Relaxed structures: P3121 BaZnO2(10-10) on F-43m BAs(111)B

2 cells of BaZnO2(10-10) on 8 of BAs(111)B, with [0001] along [10-1]; the film is strained by +0.9% and −0.1% in the plane and −0.2% along its normal. The learned potential PET-MAD placed the film on the substrate, for up to three pairs of terminations. DFT then relaxed up to 6 Å on each side of the interface, with the rest of the substrate held and the rest of the film rigid, and the same atoms of each slab alone.

The strained slab of P3121 BaZnO2(10-10) alone (24 Ba, 48 O and 24 Zn atoms), relaxed in r2SCAN+rVV10:
96
Lattice="6.7606 0 0 0 11.7097 0 0 0 33.6" pbc="T T F"
O 3.761 4.111 7.248
O 3.759 9.968 7.246
Ba 5.398 0.006 7.597
Ba 5.4 5.859 7.597
Zn 2.265 4.986 7.869
Zn 2.263 10.841 7.868
O 0.564 4.47 8.402
O 0.562 10.327 8.402
O 3.061 0.35 9.194
O 3.061 6.207 9.194
Ba 3.441 2.887 9.537
Ba 3.442 8.743 9.535
O 5.824 1.518 9.777
Zn 6.712 3.231 9.759
O 5.824 7.373 9.776
Zn 6.712 9.086 9.759
Zn 4.452 0.228 10.658
O 5.331 4.411 10.672
Zn 4.452 6.084 10.657
O 5.331 10.266 10.674
Ba 1.039 0.085 10.939
Ba 1.039 5.941 10.939
O 1.363 3.261 11.198
O 1.363 9.116 11.197
O 3.629 1.179 12.099
O 3.63 7.033 12.099
Zn 2.217 2.466 12.743
Ba 5.586 2.883 12.745
Zn 2.217 8.321 12.743
Ba 5.586 8.738 12.745
O 0.81 1.155 13.368
O 0.81 7.01 13.368
O 3.076 3.276 14.258
O 3.076 9.13 14.258
Ba 3.357 0.054 14.501
Ba 3.357 5.909 14.501
Zn 6.726 0.265 14.842
Zn 6.726 6.12 14.842
O 5.849 4.415 14.886
O 5.849 10.27 14.886
O 5.325 1.478 15.673
Zn 4.473 3.188 15.718
O 5.325 7.333 15.673
Zn 4.473 9.043 15.718
Ba 1.094 2.988 16.048
Ba 1.094 8.843 16.048
O 1.381 0.351 16.286
O 1.381 6.206 16.286
O 3.624 4.077 17.188
O 3.624 9.932 17.188
Zn 2.217 5.394 17.81
Ba 5.586 5.81 17.812
Zn 2.217 11.248 17.81
Ba 5.586 11.665 17.812
O 0.81 4.082 18.436
O 0.81 9.937 18.436
O 3.076 0.348 19.326
O 3.076 6.203 19.326
Ba 3.357 2.981 19.569
Ba 3.357 8.836 19.569
Zn 6.726 3.193 19.91
Zn 6.726 9.047 19.91
O 5.849 1.487 19.953
O 5.849 7.342 19.953
O 5.325 4.405 20.74
O 5.325 10.26 20.74
Zn 4.473 0.261 20.786
Zn 4.473 6.116 20.786
Ba 1.094 0.06 21.116
Ba 1.094 5.915 21.116
O 1.381 3.279 21.353
O 1.381 9.134 21.353
O 3.622 1.245 22.227
O 3.622 7.1 22.227
Ba 5.715 2.795 22.766
Ba 5.715 8.65 22.766
Zn 2.161 2.417 22.908
Zn 2.161 8.272 22.908
O 0.77 1.053 23.457
O 0.77 6.908 23.457
O 2.664 3.264 24.609
O 2.664 9.119 24.609
Ba 3.2 0.074 24.716
Ba 3.2 5.929 24.716
O 5.639 4.387 24.897
O 5.639 10.242 24.897
Zn 6.651 0.164 25.085
Zn 6.651 6.018 25.085
Zn 4.349 3.066 25.388
Zn 4.349 8.921 25.388
O 5.292 1.522 25.627
O 5.292 7.376 25.627
O 1.335 0.324 26.326
Ba 0.756 2.829 26.348
O 1.335 6.179 26.326
Ba 0.756 8.684 26.348

The interface (64 As, 64 B, 24 Ba, 48 O and 24 Zn atoms), relaxed in r2SCAN+rVV10:
224
Lattice="6.7606 0 0 0 11.7097 0 0 0 56" pbc="T T F"
B 1.694 1.057 7.192
B 0.07 3.866 7.191
B 3.316 3.871 7.193
B 5.074 6.912 7.192
B 3.451 9.72 7.191
B 6.696 9.726 7.193
As 3.495 1.893 7.332
As 6.648 1.885 7.334
As 1.692 5.016 7.333
As 0.115 7.748 7.332
As 3.268 7.74 7.334
As 5.073 10.87 7.333
As 5.074 4.883 7.393
As 1.694 10.738 7.393
B 3.39 1.949 9.482
B 6.756 1.949 9.482
B 1.693 4.89 9.481
B 5.074 4.881 9.539
B 0.009 7.804 9.482
B 3.376 7.804 9.482
B 1.694 10.736 9.539
B 5.074 10.744 9.481
As 3.387 0.005 10.188
As 6.76 0.005 10.188
As 1.693 2.931 10.174
As 5.073 2.926 10.188
As 0.007 5.86 10.188
As 3.38 5.86 10.188
As 1.693 8.781 10.188
As 5.073 8.786 10.174
B 0 0 12.245
B 3.38 0 12.245
B 1.69 2.927 12.245
B 5.07 2.927 12.245
B 0 5.855 12.245
B 3.38 5.855 12.245
B 1.69 8.782 12.245
B 5.07 8.782 12.245
As 1.69 0.976 12.935
As 5.07 0.976 12.935
As 0 3.903 12.935
As 3.38 3.903 12.935
As 1.69 6.831 12.935
As 5.07 6.831 12.935
As 0 9.758 12.935
As 3.38 9.758 12.935
B 1.69 0.976 15.005
B 5.07 0.976 15.005
B 0 3.903 15.005
B 3.38 3.903 15.005
B 1.69 6.831 15.005
B 5.07 6.831 15.005
B 0 9.758 15.005
B 3.38 9.758 15.005
As 0 1.952 15.695
As 3.38 1.952 15.695
As 1.69 4.879 15.695
As 5.07 4.879 15.695
As 0 7.807 15.695
As 3.38 7.807 15.695
As 1.69 10.734 15.695
As 5.07 10.734 15.695
B 0 1.952 17.765
B 3.38 1.952 17.765
B 1.69 4.879 17.765
B 5.07 4.879 17.765
B 0 7.807 17.765
B 3.38 7.807 17.765
B 1.69 10.734 17.765
B 5.07 10.734 17.765
As 0 0 18.455
As 3.38 0 18.455
As 1.69 2.927 18.455
As 5.07 2.927 18.455
As 0 5.855 18.455
As 3.38 5.855 18.455
As 1.69 8.782 18.455
As 5.07 8.782 18.455
B 0 0 20.525
B 3.38 0 20.525
B 1.69 2.927 20.525
B 5.07 2.927 20.525
B 0 5.855 20.525
B 3.38 5.855 20.525
B 1.69 8.782 20.525
B 5.07 8.782 20.525
As 1.69 0.976 21.215
As 5.07 0.976 21.215
As 0 3.903 21.215
As 3.38 3.903 21.215
As 1.69 6.831 21.215
As 5.07 6.831 21.215
As 0 9.758 21.215
As 3.38 9.758 21.215
B 1.671 0.961 23.276
B 5.082 0.965 23.274
B 3.382 3.926 23.269
B 6.759 3.908 23.299
B 1.697 6.828 23.281
B 5.07 6.836 23.29
B 0.002 9.755 23.297
B 3.373 9.753 23.29
As 3.376 1.956 23.843
As 6.757 1.955 23.988
As 1.698 4.877 23.988
As 5.064 4.882 23.999
As 0.014 7.798 23.978
As 3.375 7.798 23.991
As 1.69 10.735 24.001
As 5.06 10.735 23.978
B 3.374 1.953 25.822
B 0.058 7.814 26.036
B 6.751 1.886 26.102
B 1.75 4.929 26.067
B 5.02 4.938 26.093
B 3.343 7.781 26.053
B 1.663 10.731 26.088
B 5.084 10.76 26.06
As 5.068 8.757 26.637
As 1.713 2.94 26.708
As 5.035 2.944 26.689
As 3.366 0.04 26.751
As 0.022 5.85 26.77
As 6.754 11.681 26.814
As 3.371 5.884 26.924
As 1.715 8.794 26.868
B 3.389 1.969 27.582
B 5.209 8.636 28.65
Zn 6.703 5.505 29.117
Zn 6.225 11.528 29.138
O 5.182 7.43 29.332
O 5.348 9.733 29.434
Zn 4.315 2.76 29.741
O 5.826 3.955 29.705
O 5.181 1.095 30.119
Ba 1.086 8.469 30.203
Ba 0.917 2.273 30.271
O 0.843 11.343 30.554
O 0.79 6.032 30.782
Zn 4.412 8.352 30.76
O 3.134 3.448 31.198
O 3.171 9.227 31.652
Zn 1.831 4.853 31.885
Ba 5.232 5.06 31.99
Zn 1.67 10.752 32.125
Ba 5.086 11.238 32.057
O 0.29 9.37 32.632
O 0.44 3.463 32.668
O 2.644 5.528 33.521
O 2.599 11.537 33.548
Ba 2.876 2.475 33.758
Ba 2.864 8.167 33.942
Zn 6.285 2.595 34.123
Zn 6.238 8.449 34.094
O 5.409 0.897 34.242
O 5.4 6.735 34.199
O 4.859 3.804 34.958
Zn 4.007 5.515 35.004
O 4.859 9.659 34.958
Zn 4.007 11.369 35.004
Ba 0.628 5.314 35.333
Ba 0.628 11.169 35.333
O 0.915 2.678 35.571
O 0.915 8.533 35.571
O 3.158 0.548 36.474
O 3.158 6.403 36.474
Zn 1.751 1.865 37.096
Ba 5.12 2.282 37.098
Zn 1.751 7.72 37.096
Ba 5.12 8.136 37.098
O 0.344 0.554 37.721
O 0.344 6.409 37.721
O 2.61 2.674 38.611
O 2.61 8.529 38.611
Ba 2.891 5.308 38.854
Ba 2.891 11.163 38.854
O 5.383 3.814 39.239
Zn 6.26 5.519 39.195
O 5.383 9.669 39.239
Zn 6.26 11.374 39.195
O 4.859 0.877 40.025
O 4.859 6.732 40.025
Zn 4.007 2.587 40.072
Zn 4.007 8.442 40.072
Ba 0.628 2.386 40.401
Ba 0.628 8.241 40.401
O 0.915 5.605 40.639
O 0.915 11.46 40.639
O 3.158 3.476 41.541
O 3.158 9.331 41.541
Zn 1.751 4.793 42.163
Ba 5.12 5.209 42.165
Zn 1.751 10.647 42.163
Ba 5.12 11.064 42.165
O 0.344 3.481 42.789
O 0.344 9.336 42.789
O 2.622 5.605 43.664
O 2.622 11.46 43.664
Ba 2.894 2.382 43.927
Ba 2.894 8.237 43.927
O 5.381 0.882 44.345
Zn 6.27 2.593 44.269
O 5.381 6.737 44.345
Zn 6.27 8.448 44.269
O 4.878 3.783 45.102
Zn 4.003 5.478 45.135
O 4.878 9.638 45.102
Zn 4.003 11.333 45.135
Ba 0.623 5.339 45.459
Ba 0.623 11.194 45.459
O 0.915 2.685 45.68
O 0.915 8.54 45.68
O 3.197 0.486 46.64
O 3.197 6.341 46.64
Ba 5.113 2.175 47.218
Ba 5.113 8.03 47.218
Zn 1.741 1.936 47.26
Zn 1.741 7.79 47.26
O 0.447 0.553 47.858
O 0.447 6.408 47.858
O 2.894 2.971 48.349
O 2.894 8.825 48.349
Ba 2.447 5.277 48.834
Ba 2.447 11.132 48.834

The strained slab of P3121 BaZnO2(10-10) alone (24 Ba, 48 O and 24 Zn atoms), relaxed in r2SCAN+rVV10:
96
Lattice="6.7606 0 0 0 11.7097 0 0 0 33.6" pbc="T T F"
O 5.669 3.672 6.947
O 5.669 9.527 6.947
Zn 5.984 5.446 7.214
Zn 5.984 11.301 7.214
O 4.95 0.975 7.933
Zn 4.329 2.734 7.868
O 4.95 6.83 7.933
Zn 4.329 8.589 7.868
Ba 0.814 2.355 8.059
Ba 0.814 8.21 8.059
O 0.756 5.699 8.428
O 0.756 11.553 8.428
O 3.111 3.409 9.132
O 3.111 9.263 9.132
Zn 1.759 4.814 9.757
Zn 1.759 10.669 9.757
Ba 5.092 5.213 9.983
Ba 5.092 11.068 9.983
O 0.361 3.43 10.453
O 0.361 9.285 10.454
O 2.6 5.558 11.333
O 2.6 11.412 11.333
Ba 2.843 2.376 11.586
Ba 2.843 8.231 11.586
Zn 6.249 2.579 11.933
Zn 6.249 8.434 11.933
O 5.375 0.879 12.067
O 5.375 6.734 12.067
O 4.836 3.788 12.776
Zn 3.983 5.498 12.822
O 4.836 9.642 12.776
Zn 3.983 11.353 12.822
Ba 0.605 5.297 13.151
Ba 0.605 11.152 13.151
O 0.892 2.661 13.389
O 0.892 8.516 13.389
O 3.135 0.532 14.291
O 3.135 6.387 14.291
Zn 1.728 1.849 14.913
Ba 5.097 2.265 14.915
Zn 1.728 7.703 14.913
Ba 5.097 8.12 14.915
O 0.321 0.537 15.539
O 0.321 6.392 15.539
O 2.586 2.658 16.429
O 2.586 8.513 16.429
Ba 2.868 5.291 16.672
Ba 2.868 11.146 16.672
Zn 6.236 5.502 17.013
Zn 6.236 11.357 17.013
O 5.36 3.797 17.056
O 5.36 9.652 17.056
O 4.836 0.86 17.843
O 4.836 6.715 17.843
Zn 3.983 2.571 17.889
Zn 3.983 8.425 17.889
Ba 0.605 2.37 18.218
Ba 0.605 8.225 18.218
O 0.892 5.589 18.456
O 0.892 11.443 18.456
O 3.135 3.459 19.359
O 3.135 9.314 19.359
Zn 1.728 4.776 19.981
Ba 5.097 5.192 19.983
Zn 1.728 10.631 19.981
Ba 5.097 11.047 19.983
O 0.321 3.465 20.606
O 0.321 9.319 20.606
O 2.599 5.588 21.482
O 2.599 11.443 21.482
Ba 2.871 2.365 21.745
Ba 2.871 8.22 21.745
Zn 6.246 2.576 22.086
Zn 6.246 8.431 22.086
O 5.358 0.865 22.162
O 5.358 6.72 22.162
O 4.854 3.767 22.919
O 4.854 9.621 22.919
Zn 3.979 5.461 22.952
Zn 3.979 11.316 22.952
Ba 0.599 5.323 23.276
Ba 0.599 11.177 23.276
O 0.892 2.669 23.497
O 0.892 8.524 23.497
O 3.174 0.469 24.457
O 3.174 6.324 24.457
Ba 5.09 2.159 25.036
Ba 5.09 8.013 25.036
Zn 1.717 1.919 25.078
Zn 1.717 7.774 25.078
O 0.424 0.536 25.675
O 0.424 6.391 25.675
O 2.871 2.954 26.167
O 2.871 8.809 26.167
Ba 2.424 5.261 26.651
Ba 2.424 11.116 26.651

The interface (64 As, 64 B, 24 Ba, 48 O and 24 Zn atoms), relaxed in r2SCAN+rVV10:
224
Lattice="6.7606 0 0 0 11.7097 0 0 0 56" pbc="T T F"
B 1.694 1.057 7.12
B 0.07 3.866 7.119
B 3.316 3.871 7.121
B 5.074 6.912 7.12
B 3.451 9.72 7.119
B 6.696 9.726 7.121
As 3.495 1.893 7.26
As 6.648 1.885 7.262
As 5.074 4.883 7.321
As 1.692 5.016 7.26
As 0.115 7.748 7.26
As 3.268 7.74 7.262
As 1.694 10.738 7.321
As 5.073 10.87 7.26
B 3.39 1.949 9.41
B 6.756 1.949 9.409
B 1.693 4.89 9.409
B 0.009 7.804 9.41
B 3.376 7.804 9.409
B 5.074 10.744 9.409
B 5.074 4.881 9.467
B 1.694 10.736 9.467
As 3.387 0.005 10.115
As 6.76 0.005 10.116
As 1.693 2.931 10.101
As 5.073 2.926 10.115
As 0.007 5.86 10.115
As 3.38 5.86 10.116
As 1.693 8.781 10.115
As 5.073 8.786 10.101
B 0 0 12.173
B 3.38 0 12.173
B 1.69 2.927 12.173
B 5.07 2.927 12.173
B 0 5.855 12.173
B 3.38 5.855 12.173
B 1.69 8.782 12.173
B 5.07 8.782 12.173
As 1.69 0.976 12.863
As 5.07 0.976 12.863
As 0 3.903 12.863
As 3.38 3.903 12.863
As 1.69 6.831 12.863
As 5.07 6.831 12.863
As 0 9.758 12.863
As 3.38 9.758 12.863
B 1.69 0.976 14.933
B 5.07 0.976 14.933
B 0 3.903 14.933
B 3.38 3.903 14.933
B 1.69 6.831 14.933
B 5.07 6.831 14.933
B 0 9.758 14.933
B 3.38 9.758 14.933
As 0 1.952 15.623
As 3.38 1.952 15.623
As 1.69 4.879 15.623
As 5.07 4.879 15.623
As 0 7.807 15.623
As 3.38 7.807 15.623
As 1.69 10.734 15.623
As 5.07 10.734 15.623
B 0 1.952 17.693
B 3.38 1.952 17.693
B 1.69 4.879 17.693
B 5.07 4.879 17.693
B 0 7.807 17.693
B 3.38 7.807 17.693
B 1.69 10.734 17.693
B 5.07 10.734 17.693
As 0 0 18.383
As 3.38 0 18.383
As 1.69 2.927 18.383
As 5.07 2.927 18.383
As 0 5.855 18.383
As 3.38 5.855 18.383
As 1.69 8.782 18.383
As 5.07 8.782 18.383
B 0 0 20.453
B 3.38 0 20.453
B 1.69 2.927 20.453
B 5.07 2.927 20.453
B 0 5.855 20.453
B 3.38 5.855 20.453
B 1.69 8.782 20.453
B 5.07 8.782 20.453
As 1.69 0.976 21.143
As 5.07 0.976 21.143
As 0 3.903 21.143
As 3.38 3.903 21.143
As 1.69 6.831 21.143
As 5.07 6.831 21.143
As 0 9.758 21.143
As 3.38 9.758 21.143
B 1.688 0.975 23.201
B 5.085 0.962 23.206
B 0.015 3.898 23.23
B 3.401 3.922 23.204
B 1.669 6.82 23.209
B 5.067 6.826 23.198
B 3.367 9.779 23.205
B 6.743 9.751 23.233
As 3.405 1.965 23.808
As 3.357 7.821 23.805
As 0 1.94 23.906
As 5.097 4.881 23.918
As 6.741 7.792 23.91
As 1.669 10.736 23.9
As 1.713 4.871 23.957
As 5.052 10.729 23.977
B 3.461 2.01 25.804
B 3.292 7.873 25.801
B 6.736 1.907 25.967
B 5.157 4.872 25.994
B 6.746 7.75 25.97
B 1.626 10.729 25.956
B 1.693 4.911 26.111
B 5.074 10.761 26.17
As 3.288 0.118 26.578
As 1.729 2.817 26.589
As 3.479 5.973 26.56
As 5 8.681 26.656
As 1.625 8.762 26.704
As 0.034 0.013 26.849
As 5.094 2.916 26.768
As 0.015 5.86 26.866
B 2.426 1.435 28.122
B 4.069 7.362 28.124
Ba 3.214 4.262 29.206
O 3.674 7.595 29.348
Ba 2.938 10.167 29.271
O 2.613 1.638 29.404
O 4.872 11.267 30.42
Ba 6.714 1.248 30.509
O 5.024 5.275 30.54
Ba 0.026 6.991 30.453
Zn 3.515 0.797 31.043
Zn 3.638 6.569 31.084
O 2.023 5.516 31.297
O 1.94 11.399 31.391
O 4.367 1.806 32.38
O 4.374 7.614 32.444
Ba 4.793 10.161 32.714
Ba 4.828 4.318 32.836
O 0.459 8.664 32.792
O 0.464 2.825 32.854
Zn 1.344 4.55 32.854
Zn 1.306 10.387 32.889
Zn 5.854 1.604 33.743
Zn 5.882 7.474 33.744
O 0.027 5.788 33.791
O 6.707 11.613 33.802
Ba 2.382 1.428 34.129
Ba 2.388 7.293 34.143
O 2.699 4.612 34.373
O 2.708 10.461 34.362
O 5.038 2.504 35.261
O 5.038 8.359 35.261
Zn 3.631 3.821 35.884
Ba 0.24 4.237 35.886
Zn 3.631 9.676 35.884
Ba 0.24 10.092 35.886
O 2.224 2.51 36.509
O 2.224 8.364 36.509
O 4.49 4.63 37.399
O 4.49 10.485 37.399
Ba 4.772 1.409 37.642
Ba 4.772 7.263 37.642
Zn 1.379 1.62 37.983
O 0.503 5.769 38.027
Zn 1.379 7.475 37.983
O 0.503 11.624 38.027
O 6.739 2.832 38.813
O 6.739 8.687 38.813
Zn 5.887 4.543 38.859
Zn 5.887 10.398 38.859
Ba 2.508 4.342 39.189
Ba 2.508 10.197 39.189
O 2.795 1.706 39.427
O 2.795 7.561 39.427
O 5.038 5.431 40.329
O 5.038 11.286 40.329
Zn 3.631 0.893 40.951
Ba 0.24 1.31 40.953
Zn 3.631 6.748 40.951
Ba 0.24 7.165 40.953
O 2.224 5.437 41.576
O 2.224 11.292 41.576
O 4.49 1.703 42.467
O 4.49 7.558 42.467
Ba 4.772 4.336 42.71
Ba 4.772 10.191 42.71
O 0.503 2.842 43.094
Zn 1.379 4.547 43.051
O 0.503 8.697 43.094
Zn 1.379 10.402 43.051
O 6.739 5.76 43.881
O 6.739 11.615 43.881
Zn 5.875 1.614 43.952
Zn 5.875 7.469 43.952
Ba 2.529 1.417 44.297
Ba 2.529 7.272 44.297
O 2.763 4.578 44.53
O 2.763 10.432 44.53
O 4.984 2.458 45.421
O 4.984 8.313 45.421
Ba 0.281 4.233 45.912
Ba 0.281 10.088 45.912
Zn 3.61 3.845 46.116
Zn 3.61 9.7 46.116
O 2.247 2.441 46.748
O 2.247 8.296 46.748
O 4.568 4.732 47.476
O 4.568 10.587 47.476
Ba 4.532 1.387 47.838
Ba 4.532 7.242 47.838
O 0.406 0.006 47.942
O 0.406 5.861 47.942
Zn 1.023 1.759 47.998
Zn 1.023 7.614 47.998
Zn 6.138 4.478 48.657
Zn 6.138 10.333 48.657
O 6.447 2.705 48.913
O 6.447 8.56 48.913

The strained slab of P3121 BaZnO2(10-10) alone (24 Ba, 48 O and 24 Zn atoms), relaxed in r2SCAN+rVV10:
96
Lattice="6.7606 0 0 0 11.7097 0 0 0 33.6" pbc="T T F"
Ba 2.954 4.333 6.967
Ba 2.952 10.192 6.968
O 2.497 1.994 7.394
O 2.497 7.853 7.397
O 4.953 5.466 7.932
O 4.953 11.321 7.934
Zn 3.653 1.005 8.533
Zn 3.653 6.859 8.532
Ba 0.277 1.22 8.59
Ba 0.277 7.073 8.59
O 2.2 5.378 9.141
O 2.199 11.236 9.144
O 4.472 1.741 10.116
O 4.472 7.591 10.117
Ba 4.775 4.389 10.333
Ba 4.775 10.242 10.332
Zn 1.394 4.517 10.65
Zn 1.393 10.372 10.65
O 0.517 2.82 10.688
O 0.515 8.675 10.687
O 0.012 5.781 11.438
O 0.009 11.635 11.439
Zn 5.883 1.635 11.529
Zn 5.883 7.489 11.529
Ba 2.502 1.433 11.868
Ba 2.5 7.289 11.868
O 2.779 4.654 12.112
O 2.779 10.508 12.112
O 5.051 2.531 12.999
O 5.051 8.386 12.999
Zn 3.644 3.848 13.621
Ba 0.253 4.264 13.623
Zn 3.644 9.703 13.621
Ba 0.253 10.119 13.623
O 2.237 2.537 14.247
O 2.237 8.392 14.247
O 4.503 4.657 15.137
O 4.503 10.512 15.137
Ba 4.784 1.436 15.38
Ba 4.784 7.29 15.38
Zn 1.392 1.647 15.721
Zn 1.392 7.502 15.721
O 0.516 5.796 15.764
O 0.516 11.651 15.764
O 6.752 2.86 16.551
Zn 5.9 4.57 16.597
O 6.752 8.714 16.551
Zn 5.9 10.425 16.597
Ba 2.521 4.369 16.927
Ba 2.521 10.224 16.927
O 2.808 1.733 17.165
O 2.808 7.588 17.165
O 5.051 5.459 18.067
O 5.051 11.314 18.067
Zn 3.644 0.92 18.689
Ba 0.253 1.337 18.691
Zn 3.644 6.775 18.689
Ba 0.253 7.192 18.691
O 2.237 5.464 19.314
O 2.237 11.319 19.314
O 4.503 1.73 20.204
O 4.503 7.585 20.204
Ba 4.784 4.363 20.448
Ba 4.784 10.218 20.448
O 0.516 2.869 20.832
Zn 1.392 4.574 20.789
O 0.516 8.724 20.832
Zn 1.392 10.429 20.789
O 6.752 5.787 21.619
O 6.752 11.642 21.619
Zn 5.888 1.641 21.69
Zn 5.888 7.496 21.69
Ba 2.542 1.445 22.035
Ba 2.542 7.299 22.035
O 2.776 4.605 22.268
O 2.776 10.46 22.268
O 4.997 2.485 23.159
O 4.997 8.34 23.159
Ba 0.294 4.26 23.65
Ba 0.294 10.115 23.65
Zn 3.623 3.872 23.854
Zn 3.623 9.727 23.854
O 2.26 2.469 24.486
O 2.26 8.323 24.486
O 4.581 4.759 25.214
O 4.581 10.614 25.214
Ba 4.545 1.414 25.576
Ba 4.545 7.269 25.576
O 0.419 0.033 25.679
Zn 1.035 1.786 25.736
O 0.419 5.888 25.679
Zn 1.035 7.641 25.736
Zn 6.151 4.505 26.395
Zn 6.151 10.36 26.395
O 6.46 2.732 26.65
O 6.46 8.587 26.65
